Relaxed structures: Cr3GaHfSe8

One point defect at a time was put into Cr3GaHfSe8: Se vacancy (next to 2 Cr and 1 Hf); F interstitial. The perfect cell has 26 atoms. Its lattice was held, and the atoms relaxed.

Cr3GaHfSe8 (R3m), spin-polarized, relaxed in r2SCAN+rVV10:
{"group": "R3m", "cell": {"a": 7.421, "c": 18.135}, "sites": [["Cr", "9b", 0.016, 0.508, 0.1267], ["Ga", "3a", 0, 0, 0.0008], ["Hf", "3a", 0, 0, 0.606], ["Se", "3a", 0, 0, 0.3821], ["Se", "3a", 0, 0, 0.8669], ["Se", "9b", 0.0072, 0.5036, 0.8687], ["Se", "9b", 0.0222, 0.5111, 0.3796]]}

A neutral Se vacancy (next to 2 Cr and 1 Hf) in Cr3GaHfSe8 (R3m), 26-atom cell, spin-polarized, relaxed in r2SCAN:
25
Lattice="7.4648 0 0 -3.7324 6.4647 0 -3.7324 -2.1549 12.1714" pbc="T T T"
Se 5.49 1.14 0.729
Se 1.946 1.149 0.874
Se 3.711 4.205 0.874
Se -0.043 4.335 0.943
Cr 3.769 -0.07 2.273
Cr -1.788 3.236 2.273
Cr 1.739 3.306 2.321
Se 3.724 2.16 3.613
Se -0.033 2.153 3.731
Se 1.851 5.416 3.731
Hf 0.287 4.144 5.243
Ga -3.612 2.086 6.004
Se 3.677 -0.172 6.884
Se -1.745 3.366 6.884
Se -0.016 0.009 6.982
Se 1.89 3.218 7.005
Cr -1.795 -1.016 8.382
Cr 1.742 -1.006 8.417
Cr -0.018 2.063 8.382
Se -1.919 1.108 9.728
Se -0.01 4.315 9.689
Se 1.844 1.106 9.78
Se -3.768 4.315 9.78
Hf -0.045 0.026 11.116
Ga -0.011 4.316 12.128

A neutral Se vacancy (next to 2 Cr and 1 Hf) in Cr3GaHfSe8 (R3m), 26-atom cell, spin-polarized, relaxed in PBEsol:
25
Lattice="7.3538 0 0 -3.6769 6.3686 0 -3.6769 -2.1229 11.952" pbc="T T T"
Se 5.352 1.156 0.74
Se 1.94 1.159 0.878
Se 3.644 4.109 0.878
Se -0.043 4.271 0.888
Cr 3.72 -0.068 2.204
Cr -1.758 3.181 2.204
Cr 1.7 3.264 2.304
Se 3.669 2.127 3.51
Se -0.062 2.086 3.637
Se 1.84 5.38 3.637
Hf 0.338 4.051 5.186
Ga -3.505 2.024 5.911
Se 3.618 -0.215 6.8
Se -0.023 0.013 6.841
Se -1.682 3.342 6.8
Se 1.908 3.144 6.95
Cr -1.774 -1.011 8.23
Cr -0.012 2.042 8.23
Cr 1.697 -0.98 8.291
Se -1.966 1.135 9.492
Se -0.022 4.259 9.504
Se 1.854 1.118 9.61
Se -3.718 4.203 9.61
Hf -0.094 0.054 10.831
Ga 3.671 -2.119 11.937

A neutral F interstitial in Cr3GaHfSe8 (R3m), 26-atom cell, spin-polarized, relaxed in r2SCAN:
27
Lattice="7.4648 0 0 -3.7324 6.4647 0 -3.7324 -2.1549 12.1714" pbc="T T T"
Se 4.492 4.323 0.577
Se -0.535 4.41 0.721
Se 1.924 1.306 0.844
F 2.101 4.334 0.835
Se 5.379 1.088 0.908
Cr 3.503 -0.065 2.343
Cr 1.464 3.318 2.324
Cr -1.893 3.169 2.502
Se 3.55 2.172 3.652
Se 1.679 5.426 3.674
Se -0.119 2.055 3.816
Se -2.044 5.366 3.766
Hf -0.117 4.293 5.039
Ga 3.649 2.118 6.103
Se 1.672 3.295 6.942
Se 3.671 -0.173 6.951
Se -0.073 -0.033 6.987
Se -1.83 3.252 6.961
Cr 1.716 -1.068 8.371
Cr -1.836 -1.045 8.413
Cr -0.057 2.018 8.389
Se 1.871 1.037 9.681
Se -0.069 4.3 9.73
Se -1.907 1.068 9.807
Se -3.785 4.262 9.785
Hf 0.012 -0.027 11.055
Ga -3.756 -2.016 12.159

A neutral F interstitial in Cr3GaHfSe8 (R3m), 26-atom cell, spin-polarized, relaxed in PBEsol:
27
Lattice="7.3538 0 0 -3.6769 6.3686 0 -3.6769 -2.1229 11.952" pbc="T T T"
Ga -0.02 0.133 0.012
Se 4.446 4.216 0.555
Se -0.467 4.349 0.694
Se 1.935 1.303 0.849
Se 5.278 1.092 0.924
F 2.081 4.275 0.852
Cr 3.461 -0.067 2.309
Cr 1.459 3.258 2.343
Cr -1.831 3.135 2.467
Se 3.484 2.173 3.536
Se 1.699 5.37 3.621
Se -0.109 1.971 3.745
Se -2.07 5.322 3.665
Hf -0.145 4.245 4.916
Ga 3.564 2.101 6.015
Se 3.608 -0.194 6.841
Se -0.081 -0.038 6.843
Se 1.591 3.266 6.836
Se -1.788 3.208 6.851
Cr 1.677 -1.055 8.225
Cr -1.814 -1.029 8.27
Cr -0.067 1.975 8.25
Se 1.889 1.048 9.476
Se -0.078 4.228 9.533
Se -1.926 1.063 9.625
Se -3.738 4.131 9.584
Hf 0.023 -0.039 10.802

A neutral F interstitial in Cr3GaHfSe8 (R3m), 26-atom cell, spin-polarized, relaxed in r2SCAN+rVV10:
27
Lattice="7.4207 0 0 -3.7104 6.4265 0 -3.7104 -2.1422 12.09" pbc="T T T"
Se 4.464 4.291 0.572
Se -0.519 4.38 0.699
Se 1.912 1.302 0.839
F 2.082 4.327 0.814
Se 5.347 1.081 0.906
Cr 3.486 -0.064 2.328
Cr 1.458 3.307 2.309
Cr -1.874 3.149 2.487
Se 3.526 2.165 3.624
Se -2.047 5.344 3.744
Se 1.693 5.407 3.659
Se -0.109 2.025 3.797
Hf -0.115 4.272 5.001
Ga 3.624 2.106 6.063
Se 3.648 -0.173 6.906
Se -0.076 -0.036 6.921
Se -1.82 3.23 6.913
Se 1.658 3.276 6.898
Cr 1.703 -1.065 8.315
Cr -0.059 2.004 8.334
Cr -1.828 -1.041 8.36
Se 1.876 1.037 9.618
Se -1.916 1.07 9.75
Se -3.765 4.213 9.727
Se -0.072 4.27 9.668
Hf 0.011 -0.028 10.976
Ga -3.737 -2.01 12.086
